Relaxed structures: NaAgI6

Biaxial strain was applied to NaAgI6 in the (001) plane. Positive strain is tensile. Indices refer to the conventional cell of the ordered crystal (P-1). The atoms and the rest of the lattice relaxed, so that the only stress is the imposed one.

NaAgI6 (P-1), relaxed in LC-ωPBE (our DFT code) (doubtful: it relaxed to a cell whose proportions differ from the given one's by over 8%):
{"group": "P-1", "cell": {"a": 4.619, "b": 7.528, "c": 11.284, "alpha": 94.95, "beta": 98.8, "gamma": 91.26}, "sites": [["Ag", "1e", 0.5, 0.5, 0], ["I", "2i", 0.1013, 0.3176, 0.8433], ["I", "2i", 0.4202, 0.098, 0.5913], ["I", "2i", 0.4538, 0.7622, 0.8604], ["Na", "1a", 0, 0, 0]]}

NaAgI6 (P-1), relaxed in AM05 (SIESTA) (doubtful: it relaxed to a cell whose proportions differ from the given one's by over 8%):
{"group": "P-1", "cell": {"a": 4.517, "b": 7.707, "c": 9.613, "alpha": 85.16, "beta": 77.94, "gamma": 88.61}, "sites": [["Ag", "1e", 0.5, 0.5, 0], ["I", "2i", 0.0218, 0.3375, 0.1836], ["I", "2i", 0.3694, 0.1112, 0.4019], ["I", "2i", 0.4308, 0.7702, 0.1699], ["Na", "1a", 0, 0, 0]]}

NaAgI6 (P-1), -0.75% biaxial strain in the (001) plane, relaxed in HSE06 (our DFT code):
{"group": "P-1", "cell": {"a": 4.702, "b": 7.624, "c": 10.51, "alpha": 94.86, "beta": 98.75, "gamma": 92.08}, "sites": [["Ag", "1e", 0.5, 0.5, 0], ["I", "2i", 0.0868, 0.3185, 0.8292], ["I", "2i", 0.4048, 0.0981, 0.5976], ["I", "2i", 0.457, 0.767, 0.8473], ["Na", "1a", 0, 0, 0]]}

NaAgI6 (P-1), -0.75% biaxial strain in the (001) plane, relaxed in PBEsol (VASP):
{"group": "P-1", "cell": {"a": 4.463, "b": 7.57, "c": 9.86, "alpha": 85.24, "beta": 79.08, "gamma": 89.39}, "sites": [["Ag", "1e", 0.5, 0.5, 0], ["I", "2i", 0.0409, 0.3295, 0.1798], ["I", "2i", 0.3812, 0.1062, 0.4002], ["I", "2i", 0.4391, 0.7686, 0.166], ["Na", "1a", 0, 0, 0]]}

NaAgI6 (P-1), -0.75% biaxial strain in the (001) plane, relaxed in r2SCAN (our DFT code):
{"group": "P-1", "cell": {"a": 4.574, "b": 7.62, "c": 10.366, "alpha": 94.58, "beta": 98.83, "gamma": 90.67}, "sites": [["Ag", "1e", 0.5, 0.5, 0], ["I", "2i", 0.0646, 0.3238, 0.8278], ["I", "2i", 0.3944, 0.1042, 0.5972], ["I", "2i", 0.4536, 0.7706, 0.8425], ["Na", "1a", 0, 0, 0]]}

NaAgI6 (P-1), -0.75% biaxial strain in the (001) plane, relaxed in LC-ωPBE (our DFT code) (doubtful: it relaxed to a cell whose proportions differ from the given one's by over 8%):
{"group": "P-1", "cell": {"a": 4.59, "b": 7.474, "c": 11.392, "alpha": 95.02, "beta": 98.56, "gamma": 91.32}, "sites": [["Ag", "1e", 0.5, 0.5, 0], ["I", "2i", 0.1024, 0.3159, 0.844], ["I", "2i", 0.4207, 0.0983, 0.591], ["I", "2i", 0.4564, 0.7622, 0.8604], ["Na", "1a", 0, 0, 0]]}

NaAgI6 (P-1), -0.75% biaxial strain in the (001) plane, relaxed in AM05 (SIESTA) (doubtful: it relaxed to a cell whose proportions differ from the given one's by over 8%):
{"group": "P-1", "cell": {"a": 4.484, "b": 7.648, "c": 9.72, "alpha": 85.16, "beta": 78.3, "gamma": 88.63}, "sites": [["Ag", "1e", 0.5, 0.5, 0], ["I", "2i", 0.0225, 0.3359, 0.1822], ["I", "2i", 0.3702, 0.1107, 0.4014], ["I", "2i", 0.4333, 0.7702, 0.1698], ["Na", "1a", 0, 0, 0]]}

NaAgI6 (P-1), +0.75% biaxial strain in the (001) plane, relaxed in HSE06 (our DFT code):
{"group": "P-1", "cell": {"a": 4.773, "b": 7.739, "c": 10.334, "alpha": 94.77, "beta": 99.29, "gamma": 92.08}, "sites": [["Ag", "1e", 0.5, 0.5, 0], ["I", "2i", 0.0873, 0.321, 0.8276], ["I", "2i", 0.4041, 0.0986, 0.5973], ["I", "2i", 0.4522, 0.7668, 0.8477], ["Na", "1a", 0, 0, 0]]}

NaAgI6 (P-1), +0.75% biaxial strain in the (001) plane, relaxed in PBEsol (VASP):
{"group": "P-1", "cell": {"a": 4.53, "b": 7.684, "c": 9.655, "alpha": 85.22, "beta": 78.41, "gamma": 89.39}, "sites": [["Ag", "1e", 0.5, 0.5, 0], ["I", "2i", 0.0397, 0.3324, 0.1821], ["I", "2i", 0.3798, 0.107, 0.401], ["I", "2i", 0.4342, 0.7685, 0.166], ["Na", "1a", 0, 0, 0]]}

NaAgI6 (P-1), +0.75% biaxial strain in the (001) plane, relaxed in r2SCAN (our DFT code):
{"group": "P-1", "cell": {"a": 4.643, "b": 7.735, "c": 10.168, "alpha": 94.54, "beta": 99.51, "gamma": 90.67}, "sites": [["Ag", "1e", 0.5, 0.5, 0], ["I", "2i", 0.0635, 0.3267, 0.8257], ["I", "2i", 0.3929, 0.1049, 0.5965], ["I", "2i", 0.4481, 0.7702, 0.8426], ["Na", "1a", 0, 0, 0]]}

NaAgI6 (P-1), +0.75% biaxial strain in the (001) plane, relaxed in LC-ωPBE (our DFT code) (doubtful: it relaxed to a cell whose proportions differ from the given one's by over 8%):
{"group": "P-1", "cell": {"a": 4.66, "b": 7.587, "c": 11.199, "alpha": 94.75, "beta": 99.02, "gamma": 91.31}, "sites": [["Ag", "1e", 0.5, 0.5, 0], ["I", "2i", 0.1017, 0.3197, 0.8428], ["I", "2i", 0.4199, 0.0993, 0.5905], ["I", "2i", 0.4514, 0.7623, 0.8604], ["Na", "1a", 0, 0, 0]]}

NaAgI6 (P-1), +0.75% biaxial strain in the (001) plane, relaxed in AM05 (SIESTA) (doubtful: it relaxed to a cell whose proportions differ from the given one's by over 8%):
{"group": "P-1", "cell": {"a": 4.552, "b": 7.764, "c": 9.499, "alpha": 85.17, "beta": 77.59, "gamma": 88.64}, "sites": [["Ag", "1e", 0.5, 0.5, 0], ["I", "2i", 0.0213, 0.3392, 0.1851], ["I", "2i", 0.3687, 0.1116, 0.4025], ["I", "2i", 0.4285, 0.7703, 0.17], ["Na", "1a", 0, 0, 0]]}

NaAgI6 (P-1), +1.5% biaxial strain in the (001) plane, relaxed in HSE06 (our DFT code):
{"group": "P-1", "cell": {"a": 4.808, "b": 7.796, "c": 10.243, "alpha": 94.73, "beta": 99.56, "gamma": 92.08}, "sites": [["Ag", "1e", 0.5, 0.5, 0], ["I", "2i", 0.0874, 0.3223, 0.8267], ["I", "2i", 0.4037, 0.0988, 0.5971], ["I", "2i", 0.4497, 0.7667, 0.8479], ["Na", "1a", 0, 0, 0]]}

NaAgI6 (P-1), +1.5% biaxial strain in the (001) plane, relaxed in PBEsol (VASP):
{"group": "P-1", "cell": {"a": 4.564, "b": 7.742, "c": 9.55, "alpha": 85.2, "beta": 78.04, "gamma": 89.39}, "sites": [["Ag", "1e", 0.5, 0.5, 0], ["I", "2i", 0.039, 0.3339, 0.1834], ["I", "2i", 0.379, 0.1073, 0.4013], ["I", "2i", 0.4314, 0.7684, 0.166], ["Na", "1a", 0, 0, 0]]}

NaAgI6 (P-1), +1.5% biaxial strain in the (001) plane, relaxed in r2SCAN (our DFT code):
{"group": "P-1", "cell": {"a": 4.677, "b": 7.793, "c": 10.064, "alpha": 94.52, "beta": 99.87, "gamma": 90.67}, "sites": [["Ag", "1e", 0.5, 0.5, 0], ["I", "2i", 0.0628, 0.3283, 0.8244], ["I", "2i", 0.3921, 0.1053, 0.5961], ["I", "2i", 0.4451, 0.7701, 0.8426], ["Na", "1a", 0, 0, 0]]}

NaAgI6 (P-1), +1.5% biaxial strain in the (001) plane, relaxed in LC-ωPBE (our DFT code) (doubtful: it relaxed to a cell whose proportions differ from the given one's by over 8%):
{"group": "P-1", "cell": {"a": 4.694, "b": 7.643, "c": 11.093, "alpha": 94.64, "beta": 99.26, "gamma": 91.31}, "sites": [["Ag", "1e", 0.5, 0.5, 0], ["I", "2i", 0.1012, 0.3217, 0.842], ["I", "2i", 0.4195, 0.0995, 0.5905], ["I", "2i", 0.4488, 0.7624, 0.8604], ["Na", "1a", 0, 0, 0]]}

NaAgI6 (P-1), +1.5% biaxial strain in the (001) plane, relaxed in AM05 (SIESTA) (doubtful: it relaxed to a cell whose proportions differ from the given one's by over 8%):
{"group": "P-1", "cell": {"a": 4.586, "b": 7.822, "c": 9.385, "alpha": 85.19, "beta": 77.17, "gamma": 88.64}, "sites": [["Ag", "1e", 0.5, 0.5, 0], ["I", "2i", 0.0208, 0.3408, 0.187], ["I", "2i", 0.368, 0.1122, 0.4032], ["I", "2i", 0.4255, 0.7704, 0.1701], ["Na", "1a", 0, 0, 0]]}

NaAgI6 (P-1), +1.5% biaxial strain in the (001) plane, other dimensions held, relaxed in HSE06 (our DFT code):
{"group": "P-1", "cell": {"a": 4.808, "b": 7.797, "c": 10.427, "alpha": 94.91, "beta": 99.22, "gamma": 92.08}, "sites": [["Ag", "1e", 0.5, 0.5, 0], ["I", "2i", 0.0933, 0.3198, 0.829], ["I", "2i", 0.4071, 0.0966, 0.598], ["I", "2i", 0.4523, 0.7655, 0.8502], ["Na", "1a", 0, 0, 0]]}

NaAgI6 (P-1), +1.5% biaxial strain in the (001) plane, other dimensions held, relaxed in PBEsol (VASP):
{"group": "P-1", "cell": {"a": 4.564, "b": 7.742, "c": 9.767, "alpha": 85.16, "beta": 78.59, "gamma": 89.39}, "sites": [["Ag", "1e", 0.5, 0.5, 0], ["I", "2i", 0.049, 0.3303, 0.1805], ["I", "2i", 0.3846, 0.1038, 0.3992], ["I", "2i", 0.436, 0.7675, 0.1631], ["Na", "1a", 0, 0, 0]]}

NaAgI6 (P-1), +1.5% biaxial strain in the (001) plane, other dimensions held, relaxed in r2SCAN (our DFT code):
{"group": "P-1", "cell": {"a": 4.677, "b": 7.793, "c": 10.277, "alpha": 94.67, "beta": 99.34, "gamma": 90.67}, "sites": [["Ag", "1e", 0.5, 0.5, 0], ["I", "2i", 0.0716, 0.3248, 0.8272], ["I", "2i", 0.3969, 0.1019, 0.5979], ["I", "2i", 0.4489, 0.769, 0.8453], ["Na", "1a", 0, 0, 0]]}

NaAgI6 (P-1), +1.5% biaxial strain in the (001) plane, other dimensions held, relaxed in LC-ωPBE (our DFT code) (doubtful: it relaxed to a cell whose proportions differ from the given one's by over 8%):
{"group": "P-1", "cell": {"a": 4.694, "b": 7.643, "c": 11.274, "alpha": 94.91, "beta": 98.98, "gamma": 91.32}, "sites": [["Ag", "1e", 0.5, 0.5, 0], ["I", "2i", 0.1062, 0.319, 0.8437], ["I", "2i", 0.4216, 0.097, 0.591], ["I", "2i", 0.4502, 0.761, 0.8627], ["Na", "1a", 0, 0, 0]]}

NaAgI6 (P-1), +1.5% biaxial strain in the (001) plane, other dimensions held, relaxed in AM05 (SIESTA) (doubtful: it relaxed to a cell whose proportions differ from the given one's by over 8%):
{"group": "P-1", "cell": {"a": 4.585, "b": 7.822, "c": 9.62, "alpha": 85.08, "beta": 77.8, "gamma": 88.63}, "sites": [["Ag", "1e", 0.5, 0.5, 0], ["I", "2i", 0.031, 0.3364, 0.1831], ["I", "2i", 0.3738, 0.1079, 0.4002], ["I", "2i", 0.4305, 0.7693, 0.167], ["Na", "1a", 0, 0, 0]]}
